Relaxed structures from a DFT study of the Ga vacancy at the Ga core of the 90° Shockley partial in GaAs (F-43m)

They can include metastable forms and reference structures, such as a clean host or a free molecule. Learned potentials proposed many of the starting structures, and made any amorphous part.

The defect in the dipole's cell (As288Ga287, charge -3), relaxed in r2SCAN:
575
Lattice="19.6274 -19.6999 0.0151 21.968 19.6999 -0.0305 0 0 16.0337" pbc="T T T"
As 20.442 -16.831 0.037
Ga 22.731 -16.004 0.033
As 15.677 -13.542 0.031
As 22.625 -13.548 0.02
Ga 17.995 -12.715 0.028
Ga 24.905 -12.691 0.007
As 10.984 -10.261 0.034
As 17.966 -10.253 0.016
Ga 13.315 -9.41 0.011
Ga 20.284 -9.433 0.009
As 20.315 -6.975 0.001
Ga 29.466 -6.247 -0.001
Ga 8.616 -6.108 0.027
Ga 15.701 -6.101 0.003
As 36.187 -3.731 0.029
As 8.547 -3.642 0.032
Ga 3.823 -2.871 0.034
As 38.166 -0.428 0.016
Ga 1.139 0.411 0.049
As 35.432 2.809 0.027
As 7.65 2.881 0.005
Ga 37.736 3.692 0.019
As 30.602 6.094 0.023
As 16.691 6.159 -0.014
As 23.577 6.154 -0.011
Ga 32.945 6.943 0.019
Ga 18.978 6.979 -0.016
Ga 25.91 6.965 -0.005
As 19.014 9.434 -0.006
As 25.951 9.432 -0.001
Ga 14.432 10.227 0.01
Ga 21.312 10.261 -0.009
Ga 28.279 10.258 0.014
As 14.394 12.663 0.047
As 21.28 12.718 -0.005
As 28.262 12.728 0.004
Ga 16.664 13.525 0.003
Ga 23.584 13.54 -0.004
As 23.485 15.996 -0.004
Ga 18.824 16.818 0.004
Ga 31.74 -2.999 0.101
As 3.487 -0.418 0.108
Ga 35.8 0.33 0.09
Ga 8.043 0.415 0.101
Ga 30.594 3.602 0.06
As 32.222 -0.687 0.422
Ga 11.222 0.659 1.74
As 14.856 -0.254 1.78
As 12.261 -3.582 1.885
As 28.739 -0.483 1.932
Ga 17.231 0.396 1.95
Ga 24.299 0.415 1.918
As 10.984 3.045 1.941
Ga 13.338 3.753 1.871
Ga 8.713 7.019 1.947
As 16.982 -16.827 2.042
Ga 19.282 -15.995 2.039
As 19.173 -13.539 2.027
As 26.056 -13.504 1.997
Ga 14.469 -12.751 2.036
Ga 21.476 -12.72 2.021
As 14.467 -10.265 2.021
As 21.437 -10.264 2.01
As 28.313 -10.252 1.982
Ga 30.627 -9.495 1.989
Ga 9.817 -9.399 2.039
Ga 16.799 -9.427 2.021
Ga 23.738 -9.436 2.006
As 30.612 -7.072 1.988
As 16.835 -6.959 2.014
As 23.759 -6.986 1.997
As 9.83 -6.907 2.029
Ga 26.063 -6.178 1.989
Ga 12.18 -6.056 1.959
Ga 19.17 -6.142 2.006
As 5.042 -3.67 2.044
As 19.288 -3.686 2.001
As 26.147 -3.726 1.982
Ga 21.623 -2.858 1.987
Ga 28.452 -2.937 1.977
Ga 35.091 -2.826 2.042
Ga 14.684 -2.684 1.972
As 21.936 -0.41 1.965
Ga 39.301 0.414 2.007
As 4.255 2.869 2.023
As 17.658 2.854 1.956
As 24.625 2.864 1.97
Ga 34.18 3.532 2.045
Ga 27.006 3.65 1.979
Ga 19.963 3.68 1.976
Ga 6.508 3.757 1.985
As 20.111 6.144 1.987
As 27.086 6.126 1.991
As 34.107 6.051 2.016
As 13.275 6.195 1.984
Ga 29.438 6.928 2.034
Ga 15.569 6.983 1.985
Ga 22.42 6.976 1.99
As 15.577 9.424 2.008
As 22.468 9.439 1.996
As 29.463 9.42 2.017
Ga 17.864 10.254 1.996
Ga 24.784 10.265 2
As 17.825 12.703 2
As 24.766 12.729 2.003
Ga 20.112 13.531 1.999
Ga 27.086 13.566 2.01
As 20.007 15.98 1.996
Ga 22.288 16.813 1.997
As 21.995 19.271 2.006
Ga 32.886 -6.225 2.08
As 32.854 -3.802 2.126
Ga 7.366 -2.794 2.073
As 34.645 -0.439 2.083
Ga 4.694 0.424 2.09
As 31.724 2.728 2.09
As 7.093 -0.332 2.226
Ga 31.051 0.321 2.258
As 11.79 -0.422 3.836
Ga 11.16 -2.815 3.932
Ga 27.631 0.385 3.895
Ga 35.966 0.379 3.91
As 20.447 -16.829 4.043
Ga 22.737 -16 4.043
As 15.693 -13.537 4.034
As 22.626 -13.548 4.026
Ga 18.008 -12.713 4.029
Ga 24.916 -12.721 4.016
As 10.982 -10.27 4.037
As 17.976 -10.256 4.018
As 24.87 -10.275 4.007
Ga 27.165 -9.471 3.991
Ga 13.306 -9.392 4.017
Ga 20.291 -9.437 4.014
As 20.323 -6.982 4.003
As 27.161 -7.04 3.991
As 13.325 -6.906 3.995
Ga 29.471 -6.318 3.986
Ga 22.635 -6.152 3.999
Ga 15.678 -6.094 4.014
Ga 8.669 -6.025 4.041
As 29.471 -3.908 3.966
As 22.747 -3.699 3.988
As 36.24 -3.738 4.012
As 15.76 -3.631 4
Ga 3.795 -2.88 4.037
Ga 25.061 -2.88 3.982
Ga 18.133 -2.835 3.997
As 3.479 -0.422 4.04
As 18.404 -0.387 3.981
As 25.324 -0.428 3.96
Ga 1.155 0.416 4.024
Ga 14.156 0.386 3.981
Ga 20.776 0.417 3.971
As 28.148 2.813 4.003
As 35.462 2.829 4.042
As 14.286 2.872 3.96
As 21.122 2.866 3.974
As 7.583 3.002 4.018
Ga 16.582 3.68 3.972
Ga 23.462 3.69 3.973
Ga 37.76 3.703 4.014
Ga 9.853 3.844 3.986
As 16.677 6.141 3.993
As 23.584 6.155 3.987
As 9.85 6.264 3.957
Ga 32.944 6.932 4.016
Ga 12.158 7.012 3.982
Ga 18.973 6.965 3.99
Ga 25.918 6.974 3.99
As 12.139 9.443 3.993
As 19.008 9.421 3.996
As 25.965 9.447 3.999
Ga 14.441 10.224 4.014
Ga 21.306 10.252 4
Ga 28.297 10.287 4.012
As 14.421 12.654 4.039
As 21.273 12.708 4.003
As 28.302 12.772 4.01
Ga 16.69 13.52 4.01
Ga 23.574 13.531 4.005
As 23.466 15.986 4.005
Ga 18.875 16.817 4.013
As 8.682 -3.518 4.054
Ga 31.697 -3.031 4.146
As 38.293 -0.428 4.05
Ga 30.59 3.568 4.086
As 30.602 6.07 4.058
Ga 8.09 0.616 4.342
As 31.219 -0.629 4.628
Ga 10.301 0.613 5.437
As 28.901 -0.607 5.727
Ga 28.444 -3 5.946
As 34.893 -0.45 5.936
As 10.953 2.94 5.938
As 19.174 -13.54 6.037
As 26.051 -13.501 6.038
Ga 14.512 -12.707 6.034
Ga 21.478 -12.721 6.033
As 21.438 -10.266 6.02
As 14.487 -10.238 6.019
As 28.314 -10.244 6
Ga 30.622 -9.473 6.012
Ga 9.817 -9.404 6.039
Ga 16.818 -9.423 6.02
Ga 23.739 -9.439 6.009
As 16.851 -6.965 6.003
As 23.76 -6.99 6.003
As 30.613 -7.043 6.013
As 9.828 -6.912 6.043
Ga 26.066 -6.19 5.995
Ga 12.177 -6.063 6.022
Ga 19.181 -6.146 6.003
As 5.001 -3.706 6.037
As 19.301 -3.692 5.984
As 26.14 -3.746 5.987
As 12.23 -3.578 6.024
Ga 21.632 -2.861 5.988
Ga 35.106 -2.913 6.01
Ga 7.306 -2.821 6.043
Ga 14.651 -2.781 6.04
As 21.925 -0.412 5.967
Ga 17.311 0.413 6.041
Ga 24.25 0.433 5.962
Ga 39.383 0.429 6.032
As 4.239 2.874 6.04
As 17.687 2.863 5.993
As 24.605 2.877 5.984
Ga 13.251 3.725 5.97
Ga 20.002 3.683 5.986
Ga 26.972 3.686 5.975
Ga 34.263 3.682 6.038
Ga 6.501 3.758 6.046
As 20.116 6.147 5.995
As 34.159 6.149 6.025
As 13.262 6.172 5.984
As 27.073 6.151 6.001
Ga 8.712 7.022 5.978
Ga 15.562 6.969 5.999
Ga 22.428 6.97 5.994
Ga 29.424 6.953 6.031
As 15.575 9.413 6.016
As 22.466 9.431 6.003
As 29.456 9.436 6.021
Ga 17.869 10.236 6.003
Ga 24.781 10.249 6.005
As 17.84 12.681 6.004
As 24.751 12.71 6.009
Ga 20.124 13.527 6.015
Ga 27.066 13.539 6.01
As 20.027 15.979 6.017
Ga 22.308 16.82 6.021
As 22.081 19.286 6.042
As 16.985 -16.824 6.056
Ga 19.287 -15.996 6.052
Ga 32.91 -6.261 6.059
As 32.883 -3.831 6.107
As 6.76 -0.408 6.132
Ga 4.483 0.41 6.091
As 31.931 2.804 6.111
As 14.919 -0.331 6.182
Ga 32.626 0.414 6.336
As 10.194 -0.395 7.708
Ga 27.861 0.405 7.829
Ga 10.826 -2.788 7.937
As 25.461 -0.417 7.9
Ga 35.947 0.375 7.941
As 15.685 -13.535 8.046
As 22.632 -13.537 8.04
Ga 18.006 -12.715 8.042
Ga 24.913 -12.676 8.03
As 10.981 -10.258 8.049
As 17.973 -10.255 8.029
As 24.884 -10.232 8.018
Ga 13.315 -9.42 8.027
Ga 20.291 -9.434 8.023
Ga 27.186 -9.423 8.002
As 20.323 -6.976 8.012
As 27.204 -6.979 8.002
As 13.357 -6.949 8.004
Ga 29.513 -6.192 8.01
Ga 8.598 -6.123 8.048
Ga 15.707 -6.143 8.013
Ga 22.639 -6.149 8.005
As 36.235 -3.78 8.009
As 15.829 -3.69 7.998
As 22.756 -3.691 7.992
As 29.567 -3.737 7.993
Ga 18.187 -2.869 8
Ga 25.075 -2.86 7.979
As 18.527 -0.425 7.985
As 38.263 -0.43 8.022
Ga 20.841 0.42 7.977
As 28.181 2.847 7.955
As 35.457 2.82 8.042
As 7.639 2.877 8.023
As 21.134 2.872 7.996
As 14.362 3.007 8.009
Ga 16.647 3.75 8.003
Ga 23.466 3.701 7.992
Ga 37.766 3.704 8.034
Ga 9.881 3.78 7.955
As 30.603 6.093 8.031
As 9.846 6.214 7.97
As 16.71 6.189 8.007
As 23.578 6.159 8.004
Ga 12.148 6.988 7.989
Ga 19.002 6.994 8.005
Ga 25.91 6.966 8.01
Ga 32.94 6.951 8.023
As 12.138 9.418 7.991
As 19.021 9.444 8.013
As 25.946 9.43 8.015
Ga 14.436 10.216 8.023
Ga 21.32 10.261 8.012
Ga 28.273 10.252 8.026
As 21.285 12.714 8.02
As 28.248 12.718 8.021
Ga 16.693 13.481 8.006
Ga 23.588 13.536 8.02
As 23.486 15.991 8.026
Ga 18.861 16.803 8.019
As 20.448 -16.827 8.064
Ga 22.734 -15.995 8.057
As 8.509 -3.665 8.056
Ga 3.821 -2.874 8.062
Ga 1.172 0.418 8.109
Ga 7.908 0.394 8.121
Ga 30.598 3.6 8.058
As 14.409 12.652 8.055
Ga 31.885 -3.009 8.168
As 3.499 -0.419 8.152
Ga 13.886 0.624 8.27
As 32.448 -0.621 8.643
Ga 11.665 0.616 9.36
As 34.697 -0.602 9.804
As 12.252 -3.566 9.889
As 28.744 -0.467 9.9
Ga 24.313 0.421 9.926
As 10.985 2.941 9.931
As 19.174 -13.535 10.048
As 26.054 -13.508 10.018
Ga 14.47 -12.751 10.049
Ga 21.479 -12.715 10.041
As 14.467 -10.267 10.039
As 21.44 -10.26 10.028
As 28.308 -10.249 10
Ga 30.621 -9.502 10.006
Ga 16.803 -9.44 10.034
Ga 23.742 -9.429 10.023
As 30.606 -7.078 10.003
As 16.843 -6.976 10.029
As 23.765 -6.978 10.012
As 9.834 -6.901 10.046
Ga 19.176 -6.153 10.018
Ga 26.071 -6.166 10.002
Ga 12.185 -6.047 9.974
As 19.304 -3.696 10.014
As 26.156 -3.711 9.988
Ga 35.106 -3.018 10.027
Ga 21.636 -2.858 9.995
Ga 28.465 -2.925 9.99
Ga 14.707 -2.808 9.989
As 15.218 -0.399 10.032
As 21.962 -0.41 9.977
Ga 17.506 0.408 10.021
Ga 39.29 0.424 10.05
As 4.253 2.868 10.046
As 17.714 2.87 10.009
As 24.63 2.869 9.987
Ga 34.153 3.558 10.033
Ga 6.505 3.749 10.004
Ga 20.014 3.696 10.008
Ga 27.009 3.654 9.994
Ga 13.237 3.819 10.006
As 27.088 6.129 10.007
As 34.1 6.066 10.023
As 13.277 6.241 10.01
As 20.124 6.157 10.012
Ga 29.437 6.937 10.042
Ga 8.709 7.022 9.967
Ga 15.582 6.988 10.018
Ga 22.433 6.981 10.013
As 15.584 9.425 10.025
As 22.472 9.441 10.019
As 29.464 9.427 10.029
Ga 17.871 10.252 10.021
Ga 24.788 10.264 10.022
As 17.829 12.7 10.028
As 24.766 12.726 10.027
Ga 20.117 13.528 10.024
Ga 27.085 13.56 10.033
As 20.009 15.98 10.028
Ga 22.291 16.815 10.028
As 16.991 -16.82 10.064
Ga 19.294 -15.99 10.065
Ga 9.819 -9.392 10.056
Ga 32.895 -6.3 10.101
As 5.037 -3.677 10.069
Ga 7.357 -2.801 10.108
Ga 4.685 0.422 10.138
As 31.699 2.761 10.114
As 21.989 19.274 10.053
As 32.857 -3.877 10.194
As 7.061 -0.345 10.276
Ga 31.016 0.368 10.341
As 11.824 -0.364 11.672
Ga 27.644 0.379 11.904
As 22.624 -13.548 12.047
Ga 17.996 -12.722 12.048
Ga 24.915 -12.724 12.035
As 17.968 -10.262 12.039
As 24.866 -10.277 12.025
Ga 27.161 -9.475 12.011
Ga 13.305 -9.385 12.034
Ga 20.286 -9.44 12.031
As 20.32 -6.983 12.023
As 27.153 -7.043 12.007
As 13.329 -6.897 12.011
Ga 29.464 -6.33 12.007
Ga 22.631 -6.151 12.013
Ga 15.688 -6.108 12.028
As 29.45 -3.918 11.98
As 15.789 -3.654 12.032
As 22.743 -3.697 12.002
Ga 25.057 -2.874 11.989
Ga 18.16 -2.844 12.012
Ga 11.212 -2.738 11.956
As 25.329 -0.422 11.971
As 38.081 -0.429 11.986
Ga 20.857 0.416 12.014
Ga 35.682 0.396 12.001
As 28.143 2.814 12.021
As 35.412 2.849 12.031
As 14.291 2.854 11.98
As 21.142 2.871 12.011
As 7.599 2.989 12.028
Ga 16.578 3.673 12.02
Ga 23.475 3.693 12
Ga 37.749 3.689 12.025
Ga 9.874 3.821 11.952
As 16.681 6.138 12.019
As 9.855 6.248 11.959
As 23.593 6.158 12.01
Ga 32.94 6.938 12.035
Ga 12.154 7.017 12.018
Ga 18.975 6.967 12.018
Ga 25.926 6.976 12.012
As 12.133 9.444 12.012
As 19.008 9.425 12.024
As 25.972 9.449 12.019
Ga 14.443 10.203 12.037
Ga 21.307 10.253 12.023
Ga 28.304 10.292 12.03
As 21.272 12.71 12.03
As 28.315 12.777 12.028
Ga 16.679 13.507 12.039
Ga 23.575 13.532 12.028
As 23.467 15.987 12.032
Ga 18.838 16.818 12.025
As 20.451 -16.829 12.069
Ga 22.741 -16.001 12.065
As 15.675 -13.549 12.052
As 10.983 -10.265 12.053
Ga 8.683 -6.009 12.059
As 36.212 -3.744 12.072
As 8.717 -3.502 12.064
Ga 3.799 -2.88 12.063
As 3.483 -0.421 12.094
As 18.523 -0.404 12.064
Ga 14.164 0.347 12.091
Ga 1.148 0.414 12.072
Ga 30.566 3.609 12.112
As 30.592 6.097 12.072
As 14.419 12.626 12.071
Ga 31.671 -3.046 12.185
Ga 8.129 0.604 12.353
As 31.137 -0.642 12.604
Ga 10.4 0.673 13.336
As 28.861 -0.639 13.754
As 10.991 2.979 13.923
Ga 21.467 -12.728 14.05
As 21.427 -10.271 14.039
As 28.309 -10.261 14.014
As 14.484 -10.236 14.036
Ga 30.615 -9.485 14.033
Ga 16.813 -9.417 14.041
Ga 23.728 -9.446 14.026
As 30.595 -7.062 14.034
As 16.846 -6.958 14.031
As 23.744 -6.997 14.019
Ga 26.049 -6.204 14.012
Ga 19.178 -6.142 14.025
Ga 12.188 -6.028 14.035
As 26.104 -3.758 14
As 19.299 -3.69 14.018
As 12.275 -3.546 14.033
Ga 28.406 -3.038 13.969
Ga 21.632 -2.861 14.011
Ga 14.703 -2.665 14.036
As 21.95 -0.414 14.025
As 34.716 -0.445 14.042
Ga 17.245 0.385 14.034
Ga 24.276 0.426 14.001
Ga 39.223 0.409 14.023
As 17.668 2.848 14.031
As 24.61 2.873 14.012
Ga 19.972 3.677 14.011
Ga 26.975 3.681 14.005
Ga 6.516 3.753 14.05
As 20.115 6.142 14.017
As 27.077 6.148 14.023
As 34.152 6.144 14.04
As 13.27 6.152 13.997
Ga 8.719 7.004 13.983
Ga 15.556 6.971 14.025
Ga 22.426 6.969 14.014
As 15.575 9.413 14.041
As 22.469 9.43 14.022
As 29.461 9.443 14.042
Ga 17.862 10.246 14.028
Ga 24.785 10.251 14.023
As 17.825 12.697 14.04
As 24.759 12.713 14.026
Ga 20.108 13.539 14.03
Ga 27.077 13.543 14.026
As 20.001 15.995 14.034
Ga 22.285 16.826 14.033
As 21.973 19.284 14.031
As 16.958 -16.829 14.068
Ga 19.27 -16.005 14.066
As 19.16 -13.547 14.057
As 26.055 -13.508 14.052
Ga 14.504 -12.707 14.056
Ga 9.823 -9.396 14.059
As 9.842 -6.902 14.058
Ga 32.89 -6.279 14.079
As 32.835 -3.862 14.135
As 5.022 -3.701 14.054
Ga 35.036 -2.897 14.063
Ga 7.336 -2.826 14.05
Ga 4.542 0.413 14.124
As 31.886 2.839 14.115
As 4.255 2.872 14.057
Ga 13.326 3.69 14.062
Ga 34.228 3.674 14.072
Ga 29.424 6.962 14.059
As 6.841 -0.406 14.176
As 14.879 -0.246 14.301
Ga 32.382 0.428 14.366
As 10.434 -0.339 15.722
As 25.478 -0.427 15.94
Ga 27.884 0.391 15.882
Ga 9.882 3.783 15.931
As 24.867 -10.252 16.032
Ga 27.168 -9.456 16.016
As 27.167 -7.022 16.019
As 13.357 -6.937 16.018
Ga 22.632 -6.151 16.027
As 29.478 -3.823 16.007
As 15.804 -3.652 16.025
As 22.748 -3.693 16.019
Ga 25.069 -2.867 16.009
Ga 10.886 -2.785 15.968
Ga 18.159 -2.846 16.023
As 18.46 -0.405 16.017
Ga 20.787 0.414 16.01
As 14.324 2.665 16
As 28.183 2.839 15.982
As 21.118 2.864 16.014
Ga 16.485 3.71 16.005
Ga 23.452 3.694 16.013
As 9.859 6.216 15.983
Ga 12.167 6.98 15.998
As 12.139 9.412 16.009
